Relaxed structures: P63mc CdSe(10-10) on Fm-3m Rb2TeCl6(100)

5 cells of CdSe(10-10) on 3 of Rb2TeCl6(100), with [0001] along [011]; the film is strained by +1.8% and −0.6% in the plane and −0.5% along its normal. The learned potential PET-MAD placed the film on the substrate, for up to three pairs of terminations. DFT then relaxed up to 6 Å on each side of the interface, with the rest of the substrate held and the rest of the film rigid, and the same atoms of each slab alone.

The interface (60 Cd, 72 Cl, 24 Rb, 60 Se and 12 Te atoms), relaxed in r2SCAN+rVV10:
228
Lattice="7.1728 0 0 0 21.5183 0 0 0 56" pbc="T T F"
Cl 3.582 3.591 6.711
Cl 3.582 10.764 6.711
Cl 3.582 17.937 6.711
Rb 3.583 0.004 7.311
Rb 3.583 7.176 7.311
Rb 3.583 14.349 7.311
Te 3.588 3.586 9.308
Te 3.588 10.759 9.308
Te 3.588 17.932 9.308
Cl 1.797 1.772 9.408
Cl 5.373 1.769 9.408
Cl 1.802 5.398 9.412
Cl 5.374 5.398 9.409
Cl 1.797 8.945 9.408
Cl 5.373 8.941 9.408
Cl 1.802 12.57 9.412
Cl 5.374 12.571 9.409
Cl 1.797 16.118 9.408
Cl 5.373 16.114 9.408
Cl 1.802 19.743 9.412
Cl 5.374 19.744 9.409
Cl 3.589 3.583 11.845
Cl 3.589 10.756 11.845
Cl 3.589 17.929 11.845
Cl 0 -0.002 11.93
Rb 0.004 3.582 11.891
Cl 0 7.171 11.93
Rb 0.004 10.755 11.891
Cl 0 14.344 11.93
Rb 0.004 17.928 11.891
Rb 3.587 7.17 11.978
Rb 3.587 14.343 11.978
Rb 3.587 21.515 11.978
Te 0 0 14.481
Cl 1.796 1.796 14.481
Cl 5.376 1.796 14.481
Cl 1.796 5.376 14.481
Cl 5.376 5.376 14.481
Te 0 7.173 14.481
Cl 1.796 8.969 14.481
Cl 5.376 8.969 14.481
Cl 1.796 12.549 14.481
Cl 5.376 12.549 14.481
Te 0 14.346 14.481
Cl 1.796 16.142 14.481
Cl 5.376 16.142 14.481
Cl 1.796 19.722 14.481
Cl 5.376 19.722 14.481
Cl 0 0 17.022
Rb 3.586 0 17.017
Rb 0 3.586 17.017
Cl 3.586 3.586 17.013
Cl 0 7.173 17.022
Rb 3.586 7.173 17.017
Rb 0 10.759 17.017
Cl 3.586 10.759 17.013
Cl 0 14.346 17.022
Rb 3.586 14.346 17.017
Rb 0 17.932 17.017
Cl 3.586 17.932 17.013
Cl 1.79 1.79 19.553
Cl 5.383 1.79 19.553
Te 3.586 3.586 19.553
Cl 1.79 5.383 19.553
Cl 5.383 5.383 19.553
Cl 1.79 8.963 19.553
Cl 5.383 8.963 19.553
Te 3.586 10.759 19.553
Cl 1.79 12.556 19.553
Cl 5.383 12.556 19.553
Cl 1.79 16.136 19.553
Cl 5.383 16.136 19.553
Te 3.586 17.932 19.553
Cl 1.79 19.728 19.553
Cl 5.383 19.728 19.553
Rb 7.144 11.015 21.93
Rb 6.97 3.566 22.009
Rb 7.163 17.725 21.961
Cl 3.666 3.63 22.085
Cl 3.638 10.693 22.104
Rb 3.575 14.367 22.076
Cl 6.934 14.383 22.089
Cl 3.637 17.99 22.105
Rb 3.625 7.247 22.227
Rb 3.58 21.447 22.189
Cl 6.893 20.769 22.745
Cl 6.909 8.048 22.918
Cl 1.644 1.854 23.993
Cl 1.578 5.366 24.029
Cl 1.788 12.572 24.193
Cl 1.804 16.141 24.265
Cl 5.291 1.6 24.639
Te 7.124 14.361 24.581
Cl 5.404 12.558 24.655
Cl 5.442 16.192 24.702
Cl 5.296 5.645 24.753
Te 0.155 0.114 25.117
Te 0.212 7.071 25.244
Cl 2.257 20.203 25.221
Cl 2.368 8.382 25.344
Rb 3.244 3.543 26.356
Cl 6.051 19.845 26.393
Cl 6.319 8.948 26.78
Rb 1.597 11.159 26.977
Rb 1.3 17.643 27.004
Cl 0.396 14.342 27.204
Cl 0.642 1.458 27.283
Cl 0.686 5.608 27.302
Se 3.719 14.231 29.042
Se 3.88 1.35 29.058
Se 3.905 5.62 29.081
Se 3.781 18.52 29.146
Se 3.744 9.965 29.207
Cd 6.386 1.349 29.561
Cd 6.405 5.622 29.606
Cd 6.218 14.221 29.591
Cd 6.231 9.805 29.672
Cd 6.174 18.608 29.951
Cd 3.18 3.483 30.447
Cd 3.111 7.724 30.419
Se 0.322 12.047 30.403
Cd 3.114 20.755 30.393
Se 0.453 3.472 30.52
Cd 3.079 12.146 30.516
Cd 3.081 16.341 30.47
Se 0.327 16.39 30.454
Se 0.397 20.703 30.519
Se 0.407 7.776 30.55
Se 3.979 20.699 32.935
Se 4.004 3.486 32.977
Cd 6.66 3.489 32.977
Se 3.979 7.79 32.955
Cd 6.629 7.781 33.017
Se 4.007 12.105 32.988
Cd 6.678 12.084 32.952
Se 3.991 16.395 32.963
Cd 6.659 16.392 32.995
Cd 6.638 20.717 33.014
Se 0.421 1.333 34.203
Cd 3.086 1.336 34.206
Se 0.421 5.637 34.203
Cd 3.086 5.639 34.206
Se 0.421 9.941 34.203
Cd 3.086 9.943 34.206
Se 0.421 14.244 34.203
Cd 3.086 14.247 34.206
Se 0.421 18.548 34.203
Cd 3.086 18.55 34.206
Se 4.006 1.337 36.691
Cd 6.672 1.334 36.689
Se 4.006 5.64 36.691
Cd 6.672 5.638 36.689
Se 4.006 9.944 36.691
Cd 6.672 9.941 36.689
Se 4.006 14.248 36.691
Cd 6.672 14.245 36.689
Cd 6.672 18.549 36.689
Se 4.006 18.552 36.691
Se 0.421 3.485 37.933
Cd 3.086 3.488 37.935
Se 0.421 7.789 37.933
Cd 3.086 7.791 37.935
Se 0.421 12.092 37.933
Cd 3.086 12.095 37.935
Se 0.421 16.396 37.933
Cd 3.086 16.399 37.935
Se 0.421 20.7 37.933
Cd 3.086 20.702 37.935
Se 4.006 3.489 40.42
Cd 6.672 3.486 40.418
Se 4.006 7.792 40.42
Cd 6.672 7.789 40.418
Se 4.006 12.096 40.42
Cd 6.672 12.093 40.418
Se 4.006 16.4 40.42
Cd 6.672 16.397 40.418
Se 4.006 20.703 40.42
Cd 6.672 20.7 40.418
Se 0.421 1.333 41.662
Cd 3.086 1.336 41.664
Se 0.421 5.637 41.662
Cd 3.086 5.639 41.664
Se 0.421 9.941 41.662
Cd 3.086 9.943 41.664
Se 0.421 14.244 41.662
Cd 3.086 14.247 41.664
Se 0.421 18.548 41.662
Cd 3.086 18.55 41.664
Se 4.006 1.337 44.149
Cd 6.672 1.334 44.148
Se 4.006 5.64 44.149
Cd 6.672 5.638 44.148
Se 4.006 9.944 44.149
Cd 6.672 9.941 44.148
Se 4.006 14.248 44.149
Cd 6.672 14.245 44.148
Cd 6.672 18.549 44.148
Se 4.006 18.552 44.149
Cd 3.047 3.487 45.34
Cd 3.047 7.791 45.34
Cd 3.047 12.095 45.34
Cd 3.047 16.398 45.34
Cd 3.047 20.702 45.34
Se 0.384 3.487 45.411
Se 0.384 7.79 45.411
Se 0.384 12.094 45.411
Se 0.384 16.398 45.411
Se 0.384 20.701 45.411
Se 3.925 3.487 47.857
Cd 6.664 3.487 47.945
Se 3.925 7.791 47.857
Cd 6.664 7.791 47.945
Se 3.925 12.095 47.857
Cd 6.664 12.095 47.945
Se 3.925 16.398 47.857
Cd 6.664 16.398 47.945
Se 3.925 20.702 47.857
Cd 6.664 20.702 47.945
Cd 2.561 1.335 48.463
Cd 2.561 5.638 48.463
Cd 2.561 9.942 48.463
Cd 2.561 14.246 48.463
Cd 2.561 18.549 48.463
Se 0.171 1.335 49.288
Se 0.171 5.639 49.288
Se 0.171 9.943 49.288
Se 0.171 14.246 49.288
Se 0.171 18.55 49.288

The strained slab of P63mc CdSe(10-10) alone (60 Cd and 60 Se atoms), relaxed in r2SCAN+rVV10:
120
Lattice="7.1728 0 0 0 21.5183 0 0 0 33.6" pbc="T T F"
Se 3.765 1.351 6.692
Se 3.765 5.655 6.692
Se 3.765 9.959 6.692
Se 3.765 14.262 6.69
Se 3.766 18.566 6.691
Cd 6.151 1.349 7.517
Cd 6.151 5.653 7.516
Cd 6.151 9.957 7.517
Cd 6.152 14.262 7.516
Cd 6.152 18.564 7.516
Cd 3.078 3.503 8.028
Cd 3.078 7.807 8.028
Cd 3.078 12.111 8.028
Cd 3.079 16.414 8.028
Cd 3.078 20.718 8.028
Se 0.337 3.503 8.12
Se 0.337 7.806 8.12
Se 0.337 12.111 8.12
Se 0.337 16.414 8.12
Se 0.336 20.716 8.12
Se 3.968 3.505 10.567
Cd 6.631 3.501 10.636
Se 3.968 7.809 10.566
Cd 6.631 7.804 10.636
Se 3.968 12.112 10.566
Cd 6.631 12.108 10.636
Se 3.968 16.416 10.566
Cd 6.631 16.412 10.636
Se 3.969 20.72 10.566
Cd 6.631 20.715 10.636
Se 0.419 1.35 11.826
Cd 3.084 1.353 11.828
Se 0.419 5.654 11.826
Cd 3.084 5.657 11.828
Se 0.419 9.958 11.826
Cd 3.084 9.96 11.828
Se 0.419 14.261 11.826
Cd 3.084 14.264 11.828
Se 0.419 18.565 11.826
Cd 3.084 18.568 11.828
Se 4.005 1.354 14.313
Cd 6.671 1.351 14.311
Se 4.005 5.658 14.313
Cd 6.671 5.655 14.311
Se 4.005 9.961 14.313
Cd 6.671 9.958 14.311
Se 4.005 14.265 14.313
Cd 6.671 14.262 14.311
Se 4.005 18.569 14.313
Cd 6.671 18.566 14.311
Se 0.419 3.502 15.555
Cd 3.084 3.505 15.557
Se 0.419 7.806 15.555
Cd 3.084 7.808 15.557
Se 0.419 12.11 15.555
Cd 3.084 12.112 15.557
Se 0.419 16.413 15.555
Cd 3.084 16.416 15.557
Se 0.419 20.717 15.555
Cd 3.084 20.719 15.557
Se 4.005 3.506 18.042
Cd 6.671 3.503 18.041
Se 4.005 7.809 18.042
Cd 6.671 7.806 18.041
Se 4.005 12.113 18.042
Cd 6.671 12.11 18.041
Se 4.005 16.417 18.042
Cd 6.671 16.414 18.041
Se 4.005 20.721 18.042
Cd 6.671 20.718 18.041
Se 0.419 1.35 19.284
Cd 3.084 1.353 19.286
Se 0.419 5.654 19.284
Cd 3.084 5.657 19.286
Se 0.419 9.958 19.284
Cd 3.084 9.96 19.286
Se 0.419 14.261 19.284
Cd 3.084 14.264 19.286
Se 0.419 18.565 19.284
Cd 3.084 18.568 19.286
Se 4.005 1.354 21.771
Cd 6.671 1.351 21.77
Se 4.005 5.658 21.771
Cd 6.671 5.655 21.77
Se 4.005 9.961 21.771
Cd 6.671 9.958 21.77
Se 4.005 14.265 21.771
Cd 6.671 14.262 21.77
Se 4.005 18.569 21.771
Cd 6.671 18.566 21.77
Se 0.383 3.504 23.033
Cd 3.046 3.505 22.963
Se 0.383 7.807 23.033
Cd 3.046 7.808 22.963
Se 0.383 12.111 23.033
Cd 3.046 12.112 22.963
Se 0.383 16.415 23.033
Cd 3.046 16.416 22.963
Se 0.383 20.718 23.033
Cd 3.046 20.719 22.963
Se 3.923 3.504 25.48
Se 3.923 7.808 25.48
Se 3.923 12.112 25.48
Se 3.923 16.415 25.48
Se 3.923 20.719 25.48
Cd 6.663 3.505 25.568
Cd 6.663 7.808 25.568
Cd 6.663 12.112 25.568
Cd 6.663 16.416 25.568
Cd 6.663 20.719 25.568
Cd 2.559 1.352 26.085
Cd 2.559 5.656 26.085
Cd 2.559 9.959 26.085
Cd 2.559 14.263 26.085
Cd 2.559 18.567 26.085
Se 0.17 1.352 26.91
Se 0.17 5.656 26.91
Se 0.17 9.96 26.91
Se 0.17 14.263 26.91
Se 0.17 18.567 26.91
